Relaxed point defects in Be4N2O (R3m)

Each is one defect in a periodic cell, named by the atoms that it adds and removes. Nearby atoms may have rearranged, and its site needn't be the most stable one. Unless it was free, the lattice is the bulk crystal's, which may come from another functional.

La in place of one Be atom (Be63LaN32O16, charge +1), loosely relaxed in r2SCAN+rVV10:
112
Lattice="5.5931 -3.2292 -7.0523 0 6.4583 -7.0523 5.5931 3.2292 7.0523" pbc="T T T"
N 5.594 3.228 -14.018
La 5.601 3.234 -11.271
Be 5.593 1.594 -9.097
N 5.593 3.228 -9.112
Be 4.177 4.045 -9.105
Be 7.008 4.045 -9.098
Be 5.593 -1.628 -7.828
Be 4.113 0.78 -7.827
Be 7.077 0.779 -7.829
Be 2.733 3.169 -7.829
Be 8.455 3.167 -7.829
Be 1.39 5.655 -7.829
Be 4.214 5.734 -7.828
Be 6.973 5.734 -7.827
Be 9.798 5.655 -7.829
Be 5.593 3.228 -7.563
N 5.594 1.575 -7.038
N 4.162 4.054 -7.035
N 7.024 4.053 -7.038
Be 5.592 0.002 -6.327
Be 4.135 2.387 -6.292
Be 7.05 2.387 -6.293
Be 2.799 4.841 -6.327
Be 8.386 4.842 -6.328
Be 5.592 4.911 -6.293
O 5.595 -0.043 -4.709
O 2.746 0.061 -4.704
O 8.444 0.063 -4.705
O 1.429 2.341 -4.705
O 9.759 2.341 -4.705
O 4.191 2.418 -4.7
O 6.996 2.418 -4.7
O 5.593 4.847 -4.7
O 2.759 4.865 -4.709
O 8.426 4.862 -4.71
O 4.279 7.278 -4.705
O 6.911 7.278 -4.704
Be 4.061 -0.745 -4.156
Be 7.128 -0.742 -4.157
Be 5.595 1.601 -4.187
Be 1.388 3.881 -4.157
Be 9.798 3.883 -4.157
Be 4.187 4.04 -4.188
Be 7.002 4.04 -4.187
Be 2.925 6.544 -4.158
Be 8.267 6.541 -4.157
Be 2.771 1.596 -4.143
Be 8.417 1.597 -4.143
Be 5.595 6.487 -4.144
N 4.199 -0.831 -2.455
N 6.989 -0.832 -2.455
Be 5.593 -0.017 -2.502
N 2.805 1.617 -2.462
N 5.594 1.605 -2.487
N 8.383 1.617 -2.461
Be 4.2 2.423 -2.506
Be 6.986 2.423 -2.504
N 1.38 4.049 -2.458
N 4.189 4.037 -2.487
N 6.998 4.038 -2.487
N 9.807 4.049 -2.456
Be 5.592 4.836 -2.506
Be 8.402 4.85 -2.502
Be 2.782 4.85 -2.505
N 5.594 6.447 -2.462
N 2.776 6.464 -2.458
N 8.411 6.464 -2.456
Be 2.792 -0.002 -2.345
Be 8.393 -0.002 -2.346
Be 1.395 2.418 -2.343
Be 9.79 2.418 -2.346
Be 4.195 7.268 -2.343
Be 6.99 7.268 -2.345
Be 5.594 1.629 -0.817
Be 2.87 1.654 -0.827
Be 8.319 1.654 -0.826
Be 4.21 4.026 -0.817
Be 6.978 4.027 -0.817
Be 5.595 6.373 -0.828
N 2.826 0.005 -0.081
N 8.361 0.006 -0.079
N 1.418 2.442 -0.084
N 9.767 2.442 -0.079
N 4.187 7.236 -0.085
N 7 7.235 -0.081
N 5.593 0.019 -0.007
N 4.208 2.428 -0.013
N 6.979 2.428 -0.013
N 2.813 4.832 -0.007
N 5.593 4.827 -0.012
N 8.373 4.832 -0.006
Be 1.553 0.896 0.631
Be 9.633 0.895 0.635
Be 5.593 7.892 0.631
Be 4.224 0.838 0.743
Be 6.962 0.839 0.743
Be 2.839 3.237 0.743
Be 5.593 3.228 0.736
Be 8.347 3.237 0.743
Be 4.208 5.608 0.743
Be 6.978 5.608 0.743
O 1.83 1.057 2.168
O 9.364 1.051 2.173
O 5.591 7.572 2.168
O 5.594 3.227 2.358
Be 4.219 2.433 2.909
Be 6.971 2.432 2.909
Be 5.594 4.815 2.91
N 4.2 2.422 4.61
N 6.987 2.423 4.61
Be 5.592 3.228 4.609
N 5.594 4.836 4.61

La in place of one Be atom (Be63LaN32O16, charge -1, atomic moments summing to 1.1 μB), loosely relaxed in r2SCAN+rVV10:
112
Lattice="5.5931 -3.2292 -7.0523 0 6.4583 -7.0523 5.5931 3.2292 7.0523" pbc="T T T"
La 5.594 3.22 -11.573
Be 5.592 1.633 -9.328
Be 4.214 4.024 -9.334
Be 6.975 4.027 -9.327
N 5.596 3.227 -9.215
Be 5.594 -1.634 -7.829
Be 4.174 0.814 -7.823
Be 7.017 0.816 -7.824
Be 2.795 3.206 -7.824
Be 8.395 3.2 -7.824
Be 1.383 5.659 -7.828
Be 4.213 5.662 -7.824
Be 6.973 5.664 -7.823
Be 9.803 5.656 -7.831
Be 5.594 3.227 -7.657
N 5.594 1.588 -6.984
N 4.173 4.048 -6.981
N 7.013 4.047 -6.984
Be 5.594 -0.026 -6.305
Be 4.168 2.407 -6.279
Be 7.017 2.405 -6.278
Be 2.771 4.858 -6.301
Be 5.591 4.873 -6.279
Be 8.41 4.854 -6.306
O 5.595 -0.036 -4.685
O 2.742 0.094 -4.708
O 8.448 0.096 -4.708
O 1.455 2.323 -4.709
O 9.733 2.323 -4.708
O 4.196 2.42 -4.674
O 6.991 2.421 -4.673
O 5.594 4.842 -4.674
O 2.769 4.859 -4.681
O 8.42 4.859 -4.687
O 4.309 7.264 -4.709
O 6.882 7.264 -4.708
Be 5.594 1.599 -4.173
Be 4.186 4.04 -4.173
Be 7.005 4.042 -4.173
Be 4.04 -0.74 -4.141
Be 7.149 -0.737 -4.138
Be 2.771 1.597 -4.13
Be 8.417 1.598 -4.13
Be 1.38 3.86 -4.139
Be 9.805 3.865 -4.14
Be 5.595 6.487 -4.13
Be 2.941 6.56 -4.138
Be 8.254 6.556 -4.142
N 4.194 -0.819 -2.451
Be 5.593 -0.02 -2.486
N 5.594 1.606 -2.47
Be 4.199 2.423 -2.482
Be 6.986 2.424 -2.482
N 1.39 4.037 -2.451
N 4.19 4.037 -2.47
N 6.998 4.038 -2.47
Be 5.593 4.838 -2.482
Be 2.78 4.852 -2.497
Be 8.406 4.852 -2.484
N 2.791 6.462 -2.45
N 8.398 6.463 -2.451
N 6.995 -0.817 -2.449
N 2.806 1.617 -2.445
N 8.382 1.618 -2.445
N 9.797 4.037 -2.45
N 5.595 6.446 -2.445
Be 2.792 -0.003 -2.318
Be 8.394 -0.002 -2.317
Be 1.395 2.418 -2.312
Be 9.791 2.418 -2.317
Be 4.196 7.269 -2.313
Be 6.99 7.269 -2.318
Be 2.864 1.649 -0.808
Be 5.593 1.613 -0.803
Be 8.323 1.652 -0.809
Be 4.195 4.034 -0.803
Be 6.991 4.035 -0.803
Be 5.596 6.38 -0.809
N 2.834 0.002 -0.08
N 8.351 0.002 -0.082
N 1.421 2.45 -0.083
N 9.765 2.452 -0.082
N 4.18 7.229 -0.083
N 7.007 7.23 -0.081
N 5.593 -0.001 -0.013
N 4.207 2.427 -0.008
N 6.98 2.427 -0.008
N 2.797 4.842 -0.01
N 5.594 4.829 -0.009
N 8.389 4.842 -0.013
Be 4.226 0.814 0.74
Be 6.959 0.814 0.74
Be 1.566 0.902 0.682
Be 9.617 0.905 0.673
Be 5.592 3.228 0.734
Be 2.82 3.252 0.741
Be 8.367 3.252 0.74
Be 4.185 5.618 0.741
Be 7 5.619 0.74
Be 5.594 7.879 0.678
O 1.947 1.123 2.205
O 9.248 1.118 2.196
O 5.593 7.442 2.201
O 5.595 3.228 2.341
Be 4.231 2.439 2.918
Be 6.959 2.439 2.918
Be 5.595 4.803 2.918
N 4.191 2.417 4.595
N 6.997 2.417 4.596
N 5.594 4.847 4.596
Be 5.592 3.228 4.764
N 5.585 3.229 6.865

La in place of one Be atom (Be63LaN32O16, charge -3), loosely relaxed in r2SCAN+rVV10:
112
Lattice="5.5931 -3.2292 -7.0523 0 6.4583 -7.0523 5.5931 3.2292 7.0523" pbc="T T T"
La 5.6 3.222 -11.7
Be 5.59 1.672 -9.482
Be 4.248 4.004 -9.485
Be 6.943 4.011 -9.48
N 5.599 3.228 -9.228
Be 5.597 -1.649 -7.816
Be 4.215 0.836 -7.828
Be 6.977 0.838 -7.828
Be 2.835 3.229 -7.829
Be 8.356 3.221 -7.828
Be 4.212 5.618 -7.828
Be 6.973 5.621 -7.827
Be 1.374 5.666 -7.819
Be 9.8 5.655 -7.83
Be 5.596 3.228 -7.683
N 2.806 1.617 -7.071
N 8.38 1.619 -7.067
N 5.594 6.448 -7.07
N 5.595 1.587 -6.943
N 4.174 4.048 -6.942
N 7.013 4.047 -6.943
Be 5.595 -0.077 -6.29
Be 4.181 2.415 -6.271
Be 7.004 2.412 -6.269
Be 2.724 4.886 -6.285
Be 5.59 4.858 -6.271
Be 8.443 4.872 -6.293
O 5.595 -0.037 -4.669
O 2.748 0.116 -4.718
O 8.441 0.118 -4.719
O 1.476 2.318 -4.719
O 9.714 2.318 -4.718
O 4.199 2.422 -4.659
O 6.987 2.424 -4.657
O 5.594 4.838 -4.659
O 2.768 4.86 -4.665
O 8.422 4.86 -4.673
O 4.324 7.247 -4.719
O 6.866 7.248 -4.718
Be 5.594 1.595 -4.166
Be 4.182 4.042 -4.167
Be 7.009 4.045 -4.167
Be 4.038 -0.748 -4.126
Be 7.15 -0.741 -4.12
Be 2.772 1.598 -4.125
Be 8.417 1.6 -4.124
Be 1.372 3.862 -4.125
Be 9.815 3.867 -4.125
Be 5.596 6.486 -4.124
Be 2.938 6.563 -4.121
Be 8.26 6.563 -4.126
Be 5.591 -0.024 -2.474
N 5.593 1.607 -2.459
Be 4.195 2.422 -2.458
Be 6.988 2.423 -2.458
N 4.189 4.038 -2.459
N 6.998 4.038 -2.46
Be 5.593 4.841 -2.458
Be 2.773 4.854 -2.486
Be 8.411 4.855 -2.474
N 4.193 -0.818 -2.448
N 6.994 -0.813 -2.444
N 2.804 1.616 -2.439
N 8.383 1.618 -2.438
N 1.39 4.035 -2.448
N 9.796 4.035 -2.446
N 5.595 6.448 -2.438
N 2.794 6.461 -2.446
N 8.397 6.462 -2.448
Be 2.794 -0.008 -2.305
Be 8.391 -0.006 -2.304
Be 1.39 2.421 -2.296
Be 9.795 2.422 -2.296
Be 4.19 7.268 -2.298
Be 6.997 7.269 -2.299
Be 2.845 1.637 -0.795
Be 5.593 1.6 -0.792
Be 8.342 1.641 -0.796
Be 4.185 4.04 -0.792
Be 7.004 4.043 -0.792
Be 5.596 6.402 -0.795
N 2.842 0.003 -0.088
N 8.343 -0.001 -0.09
N 1.427 2.456 -0.093
N 9.763 2.459 -0.095
N 4.175 7.223 -0.093
N 7.013 7.223 -0.093
N 4.207 2.427 -0.01
N 6.983 2.426 -0.01
N 5.594 4.83 -0.01
Be 4.219 0.795 0.732
Be 6.969 0.795 0.734
Be 9.626 0.904 0.727
Be 5.593 3.228 0.729
Be 2.8 3.257 0.733
Be 8.388 3.253 0.733
Be 4.172 5.634 0.734
Be 7.013 5.636 0.732
Be 5.6 7.895 0.729
Be 1.571 0.902 0.753
O 2.013 1.161 2.23
O 9.18 1.158 2.205
O 5.593 7.37 2.209
O 5.594 3.227 2.326
Be 4.23 2.438 2.916
Be 6.957 2.439 2.92
Be 5.595 4.8 2.921
N 4.175 2.408 4.569
N 7.008 2.41 4.575
N 5.594 4.859 4.576
Be 5.588 3.225 4.865
N 5.575 3.218 6.677

La in place of one Be atom (Be63LaN32O16, charge -2, atomic moments summing to 0.6 μB), loosely relaxed in r2SCAN+rVV10:
112
Lattice="5.5931 -3.2292 -7.0523 0 6.4583 -7.0523 5.5931 3.2292 7.0523" pbc="T T T"
La 5.566 3.247 -11.681
Be 4.239 4.01 -9.464
Be 5.604 1.644 -9.387
Be 6.972 4.012 -9.385
N 5.603 3.224 -9.244
Be 5.59 -1.65 -7.813
Be 4.191 0.821 -7.822
Be 7.004 0.819 -7.823
Be 2.826 3.225 -7.831
Be 8.385 3.208 -7.823
Be 4.211 5.626 -7.831
Be 6.976 5.647 -7.821
Be 1.399 5.65 -7.84
Be 9.81 5.666 -7.817
Be 5.588 3.231 -7.687
N 5.594 1.59 -6.974
N 4.178 4.045 -6.952
N 7.011 4.046 -6.974
Be 5.594 -0.042 -6.302
Be 4.176 2.415 -6.275
Be 7.008 2.41 -6.28
Be 2.739 4.876 -6.282
Be 5.587 4.862 -6.275
Be 8.422 4.86 -6.303
O 5.592 -0.035 -4.683
O 2.737 0.128 -4.714
O 8.445 0.102 -4.71
O 1.46 2.335 -4.715
O 9.728 2.323 -4.71
O 4.198 2.422 -4.666
O 6.99 2.422 -4.67
O 5.593 4.839 -4.665
O 2.77 4.859 -4.663
O 8.419 4.862 -4.685
O 4.302 7.253 -4.715
O 6.85 7.251 -4.714
Be 5.592 1.596 -4.17
Be 4.186 4.04 -4.168
Be 7.006 4.044 -4.171
Be 4.027 -0.73 -4.125
Be 7.15 -0.735 -4.134
Be 2.767 1.611 -4.127
Be 8.418 1.599 -4.13
Be 1.376 3.874 -4.128
Be 9.805 3.864 -4.136
Be 5.582 6.483 -4.127
Be 2.929 6.556 -4.126
Be 8.238 6.564 -4.125
Be 5.595 -0.023 -2.473
N 5.596 1.605 -2.466
Be 4.199 2.421 -2.467
Be 6.988 2.422 -2.471
N 4.194 4.035 -2.462
N 7 4.036 -2.466
Be 2.782 4.85 -2.488
Be 5.595 4.838 -2.467
Be 8.41 4.852 -2.474
N 8.397 6.459 -2.45
N 4.196 -0.816 -2.45
N 6.997 -0.82 -2.448
N 2.806 1.618 -2.44
N 8.384 1.617 -2.443
N 1.397 4.031 -2.444
N 9.802 4.037 -2.45
N 5.594 6.446 -2.44
N 2.8 6.458 -2.443
Be 2.797 -0.004 -2.323
Be 8.398 -0.007 -2.319
Be 1.392 2.415 -2.305
Be 9.798 2.416 -2.316
Be 4.196 7.271 -2.305
Be 6.994 7.265 -2.32
Be 2.855 1.642 -0.801
Be 5.592 1.606 -0.798
Be 8.33 1.647 -0.806
Be 4.193 4.036 -0.795
Be 6.997 4.04 -0.798
Be 5.597 6.391 -0.801
N 2.85 -0.002 -0.087
N 8.346 0.004 -0.078
N 1.423 2.444 -0.075
N 9.761 2.455 -0.08
N 4.185 7.23 -0.076
N 7.02 7.218 -0.089
N 5.595 -0.008 -0.02
N 4.207 2.425 -0.01
N 6.98 2.427 -0.011
N 2.794 4.843 -0.011
N 5.595 4.829 -0.01
N 8.397 4.844 -0.02
Be 1.587 0.847 0.706
Be 4.228 0.798 0.732
Be 6.957 0.805 0.74
Be 9.548 0.946 0.745
Be 2.81 3.249 0.739
Be 5.593 3.228 0.731
Be 8.373 3.259 0.74
Be 4.183 5.628 0.739
Be 7.014 5.625 0.732
Be 5.653 7.895 0.696
O 1.956 1.135 2.225
O 9.157 1.17 2.223
O 5.586 7.43 2.216
O 5.593 3.228 2.331
Be 4.238 2.439 2.925
Be 6.955 2.441 2.919
Be 5.598 4.794 2.927
N 4.187 2.411 4.586
N 7.012 2.408 4.577
N 5.597 4.851 4.589
Be 5.598 3.223 4.863
N 5.611 3.21 6.732

La in place of one Be atom (Be63LaN32O16, atomic moments summing to 0.6 μB), loosely relaxed in r2SCAN+rVV10:
112
Lattice="5.5931 -3.2292 -7.0523 0 6.4583 -7.0523 5.5931 3.2292 7.0523" pbc="T T T"
La 5.631 3.203 -11.406
Be 4.208 4.027 -9.306
Be 5.598 1.608 -9.168
N 5.601 3.223 -9.16
Be 6.998 4.033 -9.167
Be 5.592 -1.638 -7.824
Be 4.137 0.799 -7.819
Be 7.062 0.796 -7.829
Be 2.787 3.208 -7.826
Be 8.434 3.171 -7.828
Be 1.383 5.658 -7.824
Be 4.207 5.668 -7.826
Be 6.969 5.704 -7.819
Be 9.806 5.662 -7.824
Be 5.576 3.238 -7.607
N 5.591 1.583 -7.021
N 4.166 4.052 -6.965
N 7.017 4.051 -7.021
Be 5.594 0 -6.326
Be 4.146 2.404 -6.276
Be 7.031 2.398 -6.292
Be 8.389 4.841 -6.326
Be 2.765 4.861 -6.286
Be 5.583 4.893 -6.276
O 5.596 -0.039 -4.705
O 2.741 0.074 -4.705
O 8.448 0.082 -4.701
O 1.438 2.333 -4.709
O 9.744 2.328 -4.701
O 4.194 2.412 -4.679
O 6.992 2.42 -4.692
O 5.6 4.848 -4.679
O 2.772 4.856 -4.665
O 8.424 4.859 -4.706
O 4.289 7.274 -4.709
O 6.898 7.274 -4.705
Be 4.055 -0.752 -4.154
Be 5.594 1.598 -4.178
Be 4.194 4.036 -4.177
Be 7.005 4.041 -4.178
Be 8.27 6.549 -4.154
Be 7.133 -0.725 -4.146
Be 2.77 1.594 -4.134
Be 8.414 1.599 -4.134
Be 1.375 3.865 -4.145
Be 9.786 3.87 -4.146
Be 5.595 6.49 -4.134
Be 2.932 6.561 -4.144
N 4.195 -0.823 -2.456
Be 5.59 -0.019 -2.482
N 2.805 1.617 -2.453
N 5.595 1.604 -2.476
Be 4.2 2.422 -2.498
Be 6.985 2.424 -2.486
N 1.388 4.04 -2.454
N 4.194 4.036 -2.475
N 7 4.037 -2.476
N 9.802 4.045 -2.45
Be 2.784 4.85 -2.53
Be 5.594 4.837 -2.497
Be 8.403 4.853 -2.482
N 5.593 6.447 -2.453
N 2.787 6.463 -2.453
N 8.402 6.463 -2.456
N 6.99 -0.826 -2.45
N 8.381 1.618 -2.449
Be 2.795 -0.002 -2.326
Be 8.392 -0.003 -2.323
Be 1.395 2.416 -2.316
Be 9.79 2.418 -2.323
Be 4.197 7.269 -2.316
Be 6.99 7.266 -2.326
Be 5.59 1.62 -0.808
Be 2.871 1.653 -0.818
Be 8.318 1.654 -0.815
Be 4.202 4.03 -0.81
Be 6.984 4.034 -0.808
Be 5.596 6.373 -0.818
N 2.832 0.002 -0.085
N 8.354 0.003 -0.079
N 1.42 2.442 -0.084
N 9.767 2.449 -0.08
N 4.188 7.235 -0.084
N 7.006 7.232 -0.085
N 5.592 0.007 -0.008
N 11.166 0.011 0.002
N 4.208 2.428 -0.006
N 6.979 2.428 -0.009
N 2.807 4.836 -0.002
N 5.594 4.827 -0.007
N 8.382 4.839 -0.008
Be 9.624 0.901 0.646
Be 4.229 0.822 0.736
Be 6.96 0.827 0.744
Be 1.578 0.866 0.651
Be 2.832 3.242 0.746
Be 5.593 3.228 0.739
Be 8.356 3.244 0.744
Be 4.2 5.612 0.746
Be 6.994 5.612 0.736
Be 5.631 7.886 0.652
O 1.878 1.113 2.183
O 9.314 1.079 2.169
O 5.566 7.503 2.183
O 5.595 3.227 2.357
Be 4.22 2.435 2.914
Be 6.971 2.432 2.914
Be 5.593 4.813 2.914
N 4.198 2.421 4.608
N 6.99 2.421 4.611
Be 5.592 3.229 4.645
N 5.594 4.839 4.608

La in place of one Be atom (Be63LaN32O16, charge +2, atomic moments summing to 0.9 μB), loosely relaxed in r2SCAN+rVV10:
112
Lattice="5.5931 -3.2292 -7.0523 0 6.4583 -7.0523 5.5931 3.2292 7.0523" pbc="T T T"
N 5.593 3.227 -13.84
Be 5.593 3.229 -11.967
O 5.591 1.4 -11.799
O 4.009 4.142 -11.798
O 7.174 4.142 -11.799
N 5.596 3.225 -10.29
Be 5.593 1.522 -10.108
Be 4.114 4.081 -10.111
Be 7.07 4.079 -10.108
La 5.586 3.229 -8.287
Be 5.59 -1.617 -7.791
Be 4.22 0.777 -7.788
Be 6.966 0.778 -7.788
Be 2.781 3.261 -7.788
Be 8.4 3.263 -7.788
Be 4.156 5.645 -7.787
Be 7.029 5.642 -7.788
Be 1.394 5.651 -7.79
Be 9.787 5.651 -7.79
N 2.809 1.621 -7.057
N 8.374 1.621 -7.057
N 5.592 6.441 -7.057
N 5.592 1.502 -6.84
N 4.096 4.091 -6.837
N 7.087 4.091 -6.84
Be 5.589 -0.048 -6.258
Be 2.75 4.868 -6.258
Be 8.428 4.868 -6.258
Be 4.153 2.396 -6.184
Be 7.027 2.4 -6.187
Be 5.593 4.89 -6.183
O 2.778 0.036 -4.686
O 5.592 -0.013 -4.66
O 8.405 0.036 -4.686
O 1.421 2.387 -4.685
O 9.762 2.387 -4.686
O 2.784 4.849 -4.661
O 8.398 4.848 -4.66
O 4.234 7.26 -4.685
O 6.949 7.261 -4.686
O 4.181 2.412 -4.6
O 7.003 2.413 -4.602
O 5.592 4.858 -4.6
Be 4.163 -0.656 -4.175
Be 7.02 -0.657 -4.174
Be 1.516 3.932 -4.174
Be 9.671 3.933 -4.175
Be 2.944 6.405 -4.173
Be 8.241 6.407 -4.176
Be 2.769 1.598 -4.096
Be 5.594 1.613 -4.114
Be 8.414 1.598 -4.097
Be 4.194 4.035 -4.114
Be 6.991 4.034 -4.114
Be 5.592 6.488 -4.096
N 4.208 -0.857 -2.451
N 6.977 -0.858 -2.452
Be 4.194 2.421 -2.454
N 1.365 4.069 -2.451
N 9.822 4.071 -2.452
Be 5.592 4.841 -2.453
N 2.75 6.467 -2.451
N 8.437 6.468 -2.452
Be 5.592 -0.016 -2.369
N 2.796 1.612 -2.416
N 5.593 1.602 -2.422
N 8.39 1.612 -2.416
Be 6.988 2.421 -2.449
N 4.186 4.039 -2.423
N 7 4.039 -2.422
Be 2.783 4.849 -2.365
Be 8.401 4.849 -2.371
N 5.593 6.457 -2.416
Be 2.795 -0.011 -2.327
Be 8.386 -0.01 -2.328
Be 1.388 2.426 -2.324
Be 9.794 2.427 -2.329
Be 4.184 7.269 -2.324
Be 6.999 7.27 -2.327
Be 2.849 1.643 -0.778
Be 5.591 1.637 -0.768
Be 8.337 1.643 -0.778
Be 4.217 4.021 -0.768
Be 6.97 4.024 -0.768
Be 5.593 6.395 -0.777
N 2.798 0.008 -0.016
N 8.385 0.009 -0.016
N 1.407 2.419 -0.019
N 4.201 2.424 0.033
N 6.982 2.425 0.033
N 9.776 2.419 -0.016
N 5.592 4.834 0.033
N 4.201 7.256 -0.019
N 6.983 7.256 -0.016
Be 6.959 0.819 0.749
Be 1.523 0.882 0.712
Be 9.655 0.882 0.713
Be 2.82 3.249 0.75
Be 8.361 3.249 0.75
Be 4.188 5.617 0.75
Be 5.589 7.925 0.713
Be 4.223 0.819 0.751
Be 5.592 3.228 0.786
Be 6.993 5.617 0.751
O 5.592 3.228 2.42
Be 4.187 2.416 2.931
Be 6.997 2.417 2.931
Be 5.592 4.851 2.931
N 4.199 2.423 4.649
N 6.985 2.423 4.65
Be 5.59 3.229 4.554
N 5.592 4.836 4.649

La in place of one Be atom (Be63LaN32O16, charge +1), relaxed in HSE06:
112
Lattice="5.5931 -3.2292 -7.0523 0 6.4583 -7.0523 5.5931 3.2292 7.0523" pbc="T T T"
N 5.594 3.228 -14.023
La 5.601 3.224 -11.259
Be 5.592 1.593 -9.089
N 5.593 3.228 -9.113
Be 4.176 4.046 -9.094
Be 7.009 4.046 -9.088
Be 5.594 -1.627 -7.827
Be 4.113 0.781 -7.829
Be 7.076 0.78 -7.83
Be 2.735 3.169 -7.83
Be 8.454 3.167 -7.83
Be 1.39 5.654 -7.828
Be 4.215 5.732 -7.83
Be 6.972 5.733 -7.829
Be 9.798 5.654 -7.828
Be 5.593 3.228 -7.566
N 5.593 1.578 -7.041
N 4.164 4.053 -7.038
N 7.022 4.053 -7.041
Be 5.592 0.003 -6.331
Be 4.135 2.388 -6.295
Be 7.05 2.387 -6.296
Be 2.8 4.841 -6.33
Be 8.385 4.842 -6.33
Be 5.592 4.911 -6.295
O 5.595 -0.04 -4.708
O 2.744 0.062 -4.706
O 8.445 0.063 -4.706
O 1.428 2.342 -4.706
O 9.76 2.342 -4.706
O 4.191 2.418 -4.701
O 6.996 2.418 -4.701
O 5.594 4.848 -4.701
O 2.762 4.863 -4.709
O 8.424 4.861 -4.708
O 4.278 7.279 -4.706
O 6.911 7.278 -4.706
Be 4.056 -0.743 -4.159
Be 7.133 -0.741 -4.159
Be 5.594 1.602 -4.188
Be 1.387 3.878 -4.158
Be 9.8 3.88 -4.158
Be 4.187 4.04 -4.188
Be 7.002 4.04 -4.188
Be 2.927 6.546 -4.159
Be 8.265 6.544 -4.159
Be 2.77 1.597 -4.144
Be 8.418 1.598 -4.144
Be 5.595 6.489 -4.144
N 4.199 -0.83 -2.456
N 6.989 -0.831 -2.456
Be 5.593 -0.016 -2.5
N 2.806 1.617 -2.461
N 5.594 1.605 -2.487
N 8.382 1.617 -2.46
Be 4.2 2.424 -2.504
Be 6.985 2.424 -2.503
N 1.383 4.048 -2.457
N 4.189 4.038 -2.487
N 6.999 4.038 -2.487
N 9.805 4.048 -2.455
Be 5.593 4.836 -2.504
Be 8.402 4.85 -2.5
Be 2.783 4.85 -2.503
N 5.594 6.446 -2.461
N 2.777 6.464 -2.457
N 8.41 6.463 -2.456
Be 2.792 -0.002 -2.341
Be 8.393 -0.002 -2.341
Be 1.395 2.417 -2.338
Be 9.79 2.417 -2.341
Be 4.196 7.269 -2.338
Be 6.989 7.269 -2.341
Be 5.594 1.628 -0.815
Be 2.871 1.654 -0.826
Be 8.319 1.654 -0.824
Be 4.209 4.026 -0.816
Be 6.979 4.026 -0.815
Be 5.595 6.373 -0.826
N 2.827 0.006 -0.082
N 8.36 0.006 -0.081
N 1.42 2.442 -0.085
N 9.767 2.442 -0.08
N 4.186 7.235 -0.085
N 7 7.235 -0.082
N 5.593 0.016 -0.01
N 4.208 2.428 -0.016
N 6.979 2.427 -0.015
N 2.812 4.834 -0.009
N 5.593 4.827 -0.016
N 8.374 4.833 -0.009
Be 1.554 0.896 0.63
Be 9.632 0.896 0.633
Be 5.593 7.892 0.629
Be 4.225 0.839 0.739
Be 6.961 0.839 0.74
Be 2.84 3.238 0.74
Be 5.593 3.228 0.735
Be 8.346 3.238 0.74
Be 4.208 5.608 0.74
Be 6.978 5.607 0.739
O 9.373 1.046 2.175
O 1.82 1.051 2.171
O 5.592 7.584 2.171
O 5.594 3.228 2.36
Be 4.219 2.433 2.909
Be 6.971 2.432 2.909
Be 5.595 4.815 2.909
N 4.201 2.423 4.612
N 6.987 2.423 4.613
Be 5.593 3.228 4.612
N 5.594 4.835 4.612

La in place of one Be atom (Be63LaN32O16, charge -1, atomic moments summing to 1.1 μB), loosely relaxed in HSE06:
112
Lattice="5.5931 -3.2292 -7.0523 0 6.4583 -7.0523 5.5931 3.2292 7.0523" pbc="T T T"
La 5.596 3.228 -11.574
Be 5.592 1.637 -9.337
Be 4.217 4.023 -9.342
Be 6.972 4.025 -9.335
N 5.596 3.227 -9.213
Be 5.595 -1.629 -7.827
Be 4.176 0.818 -7.823
Be 7.015 0.819 -7.823
Be 2.799 3.206 -7.824
Be 8.391 3.2 -7.823
Be 1.386 5.656 -7.826
Be 4.215 5.659 -7.824
Be 6.971 5.66 -7.823
Be 9.798 5.653 -7.828
Be 5.595 3.227 -7.656
N 5.594 1.589 -6.982
N 4.174 4.048 -6.98
N 7.013 4.047 -6.982
Be 5.593 -0.024 -6.305
Be 4.168 2.407 -6.281
Be 7.017 2.406 -6.281
Be 2.773 4.856 -6.302
Be 5.591 4.872 -6.281
Be 8.407 4.853 -6.306
O 5.594 -0.034 -4.684
O 2.742 0.093 -4.708
O 8.447 0.095 -4.708
O 1.454 2.323 -4.709
O 9.734 2.323 -4.708
O 4.195 2.42 -4.673
O 6.991 2.421 -4.672
O 5.594 4.843 -4.673
O 2.769 4.859 -4.681
O 8.419 4.859 -4.686
O 4.307 7.264 -4.708
O 6.882 7.264 -4.708
Be 5.594 1.598 -4.173
Be 4.184 4.041 -4.173
Be 7.005 4.043 -4.173
Be 4.039 -0.742 -4.141
Be 7.15 -0.738 -4.138
Be 2.773 1.598 -4.131
Be 8.415 1.599 -4.13
Be 1.379 3.861 -4.139
Be 9.807 3.864 -4.139
Be 5.595 6.485 -4.131
Be 2.939 6.56 -4.138
Be 8.254 6.558 -4.142
Be 5.592 -0.019 -2.487
N 5.594 1.606 -2.468
Be 4.199 2.423 -2.481
Be 6.986 2.424 -2.481
N 4.191 4.037 -2.469
N 6.998 4.038 -2.469
Be 5.593 4.837 -2.481
Be 2.78 4.851 -2.494
Be 8.405 4.852 -2.486
N 4.193 -0.818 -2.449
N 6.995 -0.817 -2.448
N 2.806 1.617 -2.444
N 8.382 1.618 -2.443
N 1.391 4.036 -2.449
N 9.797 4.036 -2.449
N 5.595 6.446 -2.444
N 2.792 6.462 -2.448
N 8.397 6.463 -2.45
Be 2.792 -0.003 -2.314
Be 8.393 -0.002 -2.311
Be 1.395 2.418 -2.31
Be 9.791 2.418 -2.311
Be 4.196 7.268 -2.31
Be 6.991 7.269 -2.313
Be 5.594 1.613 -0.8
Be 2.867 1.65 -0.809
Be 8.321 1.653 -0.809
Be 4.196 4.034 -0.8
Be 6.992 4.035 -0.8
Be 5.596 6.377 -0.809
N 2.833 0.002 -0.081
N 8.351 0.002 -0.083
N 1.421 2.45 -0.084
N 9.766 2.452 -0.084
N 4.18 7.229 -0.084
N 7.007 7.23 -0.082
N 5.593 -0.001 -0.013
N 4.207 2.427 -0.011
N 6.981 2.427 -0.011
N 2.797 4.842 -0.011
N 5.594 4.829 -0.012
N 8.389 4.842 -0.014
Be 4.226 0.813 0.737
Be 6.961 0.813 0.737
Be 1.58 0.911 0.677
Be 9.608 0.91 0.667
Be 5.593 3.228 0.731
Be 2.819 3.252 0.738
Be 8.368 3.251 0.737
Be 4.185 5.619 0.738
Be 7.001 5.62 0.737
Be 5.594 7.864 0.673
O 1.934 1.115 2.201
O 9.258 1.112 2.192
O 5.593 7.453 2.197
O 5.594 3.227 2.34
Be 4.232 2.44 2.917
Be 6.958 2.44 2.917
Be 5.595 4.801 2.918
N 4.191 2.417 4.599
N 6.996 2.418 4.6
N 5.594 4.846 4.6
Be 5.591 3.228 4.786
N 5.585 3.229 6.863
